Relaxed structures from a DFT study of GaN (P63mc); wurtzite structure, in shear on (11-22) along [-1-123]

They can include metastable forms, forms that only their symmetry keeps from distorting, and reference structures, such as a clean host or a free molecule. Many lattices were held, and may come from another functional.

The crystal (GaN), relaxed in r2SCAN with its shear strain held at 1.4% and its other strains free:
{"group": "Cc", "cell": {"a": 3.168, "b": 5.526, "c": 5.219, "beta": 90.5}, "sites": [["Ga", "4a", 0.0006, 0.3337, 0.0008], ["N", "4a", 0.4994, 0.1661, 0.8762]]}

The crystal (GaN), relaxed in r2SCAN with its shear strain held at 3.5% and its other strains free:
{"group": "Cc", "cell": {"a": 3.14, "b": 5.534, "c": 5.256, "beta": 91.35}, "sites": [["Ga", "4a", 0.0017, 0.334, 0.0016], ["N", "4a", 0.4983, 0.1651, 0.8754]]}

The crystal (GaN), relaxed in r2SCAN with its shear strain held at 7% and its other strains free:
{"group": "Cc", "cell": {"a": 3.1, "b": 5.546, "c": 5.317, "beta": 92.93}, "sites": [["Ga", "4a", 0.0037, 0.3346, 0.0029], ["N", "4a", 0.4963, 0.1635, 0.8741]]}

The crystal (GaN), relaxed in r2SCAN with its shear strain held at 10.5% and its other strains free:
{"group": "Cc", "cell": {"a": 3.064, "b": 5.557, "c": 5.374, "beta": 94.73}, "sites": [["Ga", "4a", 0.0062, 0.335, 0.0041], ["N", "4a", 0.4938, 0.1618, 0.8729]]}

The crystal (GaN), relaxed in r2SCAN with its shear strain held at 14% and its other strains free:
{"group": "Cc", "cell": {"a": 3.033, "b": 5.57, "c": 5.424, "beta": 96.73}, "sites": [["Ga", "4a", 0.0092, 0.3351, 0.005], ["N", "4a", 0.4908, 0.1598, 0.872]]}

The crystal (GaN), relaxed in r2SCAN with its shear strain held at 17.5% and its other strains free:
{"group": "Cc", "cell": {"a": 3.007, "b": 5.582, "c": 5.472, "beta": 98.82}, "sites": [["Ga", "4a", 0.0125, 0.3353, 0.006], ["N", "4a", 0.4875, 0.1577, 0.871]]}

The crystal (GaN), relaxed in r2SCAN with its shear strain held at 21% and its other strains free:
{"group": "Cc", "cell": {"a": 2.985, "b": 5.597, "c": 5.513, "beta": 101.06}, "sites": [["Ga", "4a", 0.0162, 0.3357, 0.0071], ["N", "4a", 0.4838, 0.1557, 0.8699]]}

The crystal (GaN), relaxed in r2SCAN with its shear strain held at 24.5% and its other strains free:
{"group": "Cc", "cell": {"a": 2.967, "b": 5.612, "c": 5.551, "beta": 103.37}, "sites": [["Ga", "4a", 0.0204, 0.3361, 0.0083], ["N", "4a", 0.4796, 0.1535, 0.8687]]}

The crystal (GaN), relaxed in r2SCAN with its shear strain held at 31.5% and its other strains free:
{"group": "Cc", "cell": {"a": 2.936, "b": 5.648, "c": 5.475, "beta": 102.65}, "sites": [["Ga", "4a", 0.2311, 0.4126, 0.0115], ["N", "4a", 0.1459, 0.1006, 0.8655]]}

The crystal (GaN), relaxed in r2SCAN with its shear strain held at 29.75% and its other strains free:
{"group": "Cc", "cell": {"a": 2.943, "b": 5.638, "c": 5.523, "beta": 103.83}, "sites": [["Ga", "4a", 0.233, 0.413, 0.0105], ["N", "4a", 0.144, 0.0996, 0.8665]]}

The crystal (GaN), relaxed in r2SCAN with its shear strain held at 28% and its other strains free:
{"group": "Cc", "cell": {"a": 2.951, "b": 5.629, "c": 5.57, "beta": 105.01}, "sites": [["Ga", "4a", 0.2347, 0.4134, 0.0097], ["N", "4a", 0.1423, 0.0986, 0.8673]]}

The crystal (GaN), relaxed in PBEsol with its shear strain held at 1.4% and its other strains free:
{"group": "Cc", "cell": {"a": 3.166, "b": 5.523, "c": 5.217, "beta": 90.5}, "sites": [["Ga", "4a", 0.0006, 0.3335, 0.0008], ["N", "4a", 0.4994, 0.166, 0.8762]]}

The crystal (GaN), relaxed in PBEsol with its shear strain held at 3.5% and its other strains free:
{"group": "Cc", "cell": {"a": 3.139, "b": 5.53, "c": 5.256, "beta": 91.34}, "sites": [["Ga", "4a", 0.0017, 0.3338, 0.0017], ["N", "4a", 0.4983, 0.165, 0.8753]]}

The crystal (GaN), relaxed in PBEsol with its shear strain held at 7% and its other strains free:
{"group": "Cc", "cell": {"a": 3.098, "b": 5.541, "c": 5.316, "beta": 92.93}, "sites": [["Ga", "4a", 0.0039, 0.3342, 0.0031], ["N", "4a", 0.4961, 0.1632, 0.8739]]}

The crystal (GaN), relaxed in PBEsol with its shear strain held at 10.5% and its other strains free:
{"group": "Cc", "cell": {"a": 3.063, "b": 5.554, "c": 5.37, "beta": 94.77}, "sites": [["Ga", "4a", 0.0065, 0.3348, 0.0042], ["N", "4a", 0.4935, 0.1616, 0.8728]]}

The crystal (GaN), relaxed in PBEsol with its shear strain held at 14% and its other strains free:
{"group": "Cc", "cell": {"a": 3.031, "b": 5.568, "c": 5.42, "beta": 96.74}, "sites": [["Ga", "4a", 0.0095, 0.3351, 0.0053], ["N", "4a", 0.4905, 0.1597, 0.8717]]}

The crystal (GaN), relaxed in PBEsol with its shear strain held at 17.5% and its other strains free:
{"group": "Cc", "cell": {"a": 3.005, "b": 5.582, "c": 5.465, "beta": 98.88}, "sites": [["Ga", "4a", 0.013, 0.3354, 0.0063], ["N", "4a", 0.487, 0.1576, 0.8707]]}

The crystal (GaN), relaxed in PBEsol with its shear strain held at 21% and its other strains free:
{"group": "Cc", "cell": {"a": 2.983, "b": 5.597, "c": 5.506, "beta": 101.14}, "sites": [["Ga", "4a", 0.0169, 0.3358, 0.0074], ["N", "4a", 0.4831, 0.1556, 0.8696]]}

The crystal (GaN), relaxed in PBEsol with its shear strain held at 24.5% and its other strains free:
{"group": "Cc", "cell": {"a": 2.965, "b": 5.613, "c": 5.543, "beta": 103.46}, "sites": [["Ga", "4a", 0.0211, 0.3362, 0.0086], ["N", "4a", 0.4789, 0.1534, 0.8684]]}

The crystal (GaN), relaxed in PBEsol with its shear strain held at 28% and its other strains free:
{"group": "Cc", "cell": {"a": 2.949, "b": 5.631, "c": 5.553, "beta": 104.93}, "sites": [["Ga", "4a", 0.2342, 0.4131, 0.01], ["N", "4a", 0.1428, 0.0987, 0.867]]}

The crystal (GaN), relaxed in PBEsol with its shear strain held at 31.5% and its other strains free:
{"group": "Cc", "cell": {"a": 2.932, "b": 5.652, "c": 5.454, "beta": 102.56}, "sites": [["Ga", "4a", 0.2301, 0.4123, 0.0121], ["N", "4a", 0.1469, 0.1008, 0.8649]]}

The crystal (GaN), relaxed in PBEsol with its shear strain held at 26.25% and its other strains free:
{"group": "Cc", "cell": {"a": 2.955, "b": 5.622, "c": 5.559, "beta": 104.61}, "sites": [["Ga", "4a", 0.0236, 0.3365, 0.0094], ["N", "4a", 0.4764, 0.1523, 0.8676]]}

The crystal (GaN), relaxed in RPBE with its shear strain held at 1.4% and its other strains free:
{"group": "Cc", "cell": {"a": 3.226, "b": 5.625, "c": 5.314, "beta": 90.5}, "sites": [["Ga", "4a", 0.0005, 0.3335, 0.0007], ["N", "4a", 0.4995, 0.166, 0.8763]]}

The crystal (GaN), relaxed in RPBE with its shear strain held at 3.5% and its other strains free:
{"group": "Cc", "cell": {"a": 3.199, "b": 5.632, "c": 5.354, "beta": 91.32}, "sites": [["Ga", "4a", 0.0014, 0.3337, 0.0014], ["N", "4a", 0.4986, 0.165, 0.8756]]}

The crystal (GaN), relaxed in RPBE with its shear strain held at 7% and its other strains free:
{"group": "Cc", "cell": {"a": 3.157, "b": 5.643, "c": 5.418, "beta": 92.88}, "sites": [["Ga", "4a", 0.0033, 0.334, 0.0026], ["N", "4a", 0.4967, 0.1634, 0.8744]]}

The crystal (GaN), relaxed in RPBE with its shear strain held at 10.5% and its other strains free:
{"group": "Cc", "cell": {"a": 3.121, "b": 5.656, "c": 5.476, "beta": 94.66}, "sites": [["Ga", "4a", 0.0057, 0.3345, 0.0036], ["N", "4a", 0.4943, 0.1617, 0.8734]]}

The crystal (GaN), relaxed in RPBE with its shear strain held at 14% and its other strains free:
{"group": "Cc", "cell": {"a": 3.091, "b": 5.667, "c": 5.53, "beta": 96.65}, "sites": [["Ga", "4a", 0.0085, 0.3348, 0.0044], ["N", "4a", 0.4915, 0.1601, 0.8726]]}

The crystal (GaN), relaxed in RPBE with its shear strain held at 17.5% and its other strains free:
{"group": "Cc", "cell": {"a": 3.064, "b": 5.682, "c": 5.581, "beta": 98.7}, "sites": [["Ga", "4a", 0.0115, 0.3353, 0.0053], ["N", "4a", 0.4885, 0.1581, 0.8717]]}

The crystal (GaN), relaxed in RPBE with its shear strain held at 21% and its other strains free:
{"group": "Cc", "cell": {"a": 3.042, "b": 5.697, "c": 5.628, "beta": 100.86}, "sites": [["Ga", "4a", 0.0148, 0.3358, 0.0061], ["N", "4a", 0.4852, 0.1561, 0.8709]]}

The crystal (GaN), relaxed in RPBE with its shear strain held at 24.5% and its other strains free:
{"group": "Cc", "cell": {"a": 3.025, "b": 5.712, "c": 5.671, "beta": 103.15}, "sites": [["Ga", "4a", 0.0184, 0.3364, 0.007], ["N", "4a", 0.4816, 0.1542, 0.87]]}

The crystal (GaN), relaxed in RPBE with its shear strain held at 31.5% and its other strains free:
{"group": "Cc", "cell": {"a": 2.996, "b": 5.747, "c": 5.611, "beta": 102.82}, "sites": [["Ga", "4a", 0.2322, 0.4122, 0.0097], ["N", "4a", 0.1448, 0.0998, 0.8673]]}

The crystal (GaN), relaxed in RPBE with its shear strain held at 28% and its other strains free:
{"group": "Cc", "cell": {"a": 3.01, "b": 5.729, "c": 5.703, "beta": 105.15}, "sites": [["Ga", "4a", 0.2356, 0.413, 0.0082], ["N", "4a", 0.1414, 0.0978, 0.8688]]}
